Relaxed structures from a DFT study of Y on Pt's site in Pt (Fm-3m)

They can include metastable forms and reference structures, such as a clean host or a free molecule. Learned potentials proposed many of the starting structures, and made any amorphous part.

A periodic cell (Pt107Y, net moment 26.4 μB), relaxed in r2SCAN:
108
Lattice="0 0 11.821 11.821 0 0 0 11.821 0" pbc="T T T"
Pt -0.001 0 0
Pt 3.941 0 0
Y 7.881 0 0
Pt 1.97 1.973 0
Pt 5.885 1.996 0
Pt 9.877 1.996 0
Pt 7.881 3.94 0
Pt 0.033 3.973 0
Pt 3.908 3.973 0
Pt 1.97 5.91 0
Pt 5.908 5.91 0
Pt 9.854 5.91 0
Pt 0.033 7.848 0
Pt 3.908 7.848 0
Pt 7.881 7.881 0
Pt 1.97 9.848 0
Pt 5.885 9.825 0
Pt 9.877 9.825 0
Pt 1.97 0 1.973
Pt 5.885 0 1.996
Pt 9.877 0 1.996
Pt 0.003 1.971 1.971
Pt 3.937 1.971 1.971
Pt 7.881 1.996 1.996
Pt 1.97 3.94 1.98
Pt 5.91 3.944 1.971
Pt 9.851 3.944 1.971
Pt 0 5.91 1.98
Pt 3.94 5.91 1.98
Pt 7.881 5.91 1.973
Pt 1.97 7.881 1.98
Pt 5.91 7.877 1.971
Pt 9.851 7.877 1.971
Pt 7.881 9.825 1.996
Pt 0.003 9.85 1.971
Pt 3.937 9.85 1.971
Pt 7.881 0 3.94
Pt 1.97 1.98 3.94
Pt 5.91 1.971 3.944
Pt 9.851 1.971 3.944
Pt 3.942 3.939 3.939
Pt 11.819 3.939 3.939
Pt 1.97 5.91 3.944
Pt 5.901 5.91 3.94
Pt 9.86 5.91 3.94
Pt 3.942 7.882 3.939
Pt 11.819 7.882 3.939
Pt 1.97 9.841 3.94
Pt 5.91 9.85 3.944
Pt 9.851 9.85 3.944
Pt 0.033 0 3.973
Pt 3.908 0 3.973
Pt 7.881 3.973 3.973
Pt 7.881 7.848 3.973
Pt 1.97 0 5.91
Pt 5.908 0 5.91
Pt 9.854 0 5.91
Pt 0 1.98 5.91
Pt 3.94 1.98 5.91
Pt 7.881 1.973 5.91
Pt 1.97 3.944 5.91
Pt 5.901 3.94 5.91
Pt 9.86 3.94 5.91
Pt 0.003 5.91 5.91
Pt 3.937 5.91 5.91
Pt 7.881 5.91 5.91
Pt 1.97 7.877 5.91
Pt 5.901 7.881 5.91
Pt 9.86 7.881 5.91
Pt 0 9.841 5.91
Pt 3.94 9.841 5.91
Pt 7.881 9.848 5.91
Pt 0.033 0 7.848
Pt 3.908 0 7.848
Pt 7.881 3.973 7.848
Pt 7.881 7.848 7.848
Pt 7.881 0 7.881
Pt 1.97 1.98 7.881
Pt 5.91 1.971 7.877
Pt 9.851 1.971 7.877
Pt 3.942 3.939 7.882
Pt 11.819 3.939 7.882
Pt 1.97 5.91 7.877
Pt 5.901 5.91 7.881
Pt 9.86 5.91 7.881
Pt 3.942 7.882 7.882
Pt 11.819 7.882 7.882
Pt 1.97 9.841 7.881
Pt 5.91 9.85 7.877
Pt 9.851 9.85 7.877
Pt 1.97 0 9.848
Pt 5.885 0 9.825
Pt 9.877 0 9.825
Pt 7.881 1.996 9.825
Pt 1.97 3.94 9.841
Pt 0 5.91 9.841
Pt 3.94 5.91 9.841
Pt 7.881 5.91 9.848
Pt 1.97 7.881 9.841
Pt 7.881 9.825 9.825
Pt 0.003 1.971 9.85
Pt 3.937 1.971 9.85
Pt 5.91 3.944 9.85
Pt 9.851 3.944 9.85
Pt 5.91 7.877 9.85
Pt 9.851 7.877 9.85
Pt 0.003 9.85 9.85
Pt 3.937 9.85 9.85
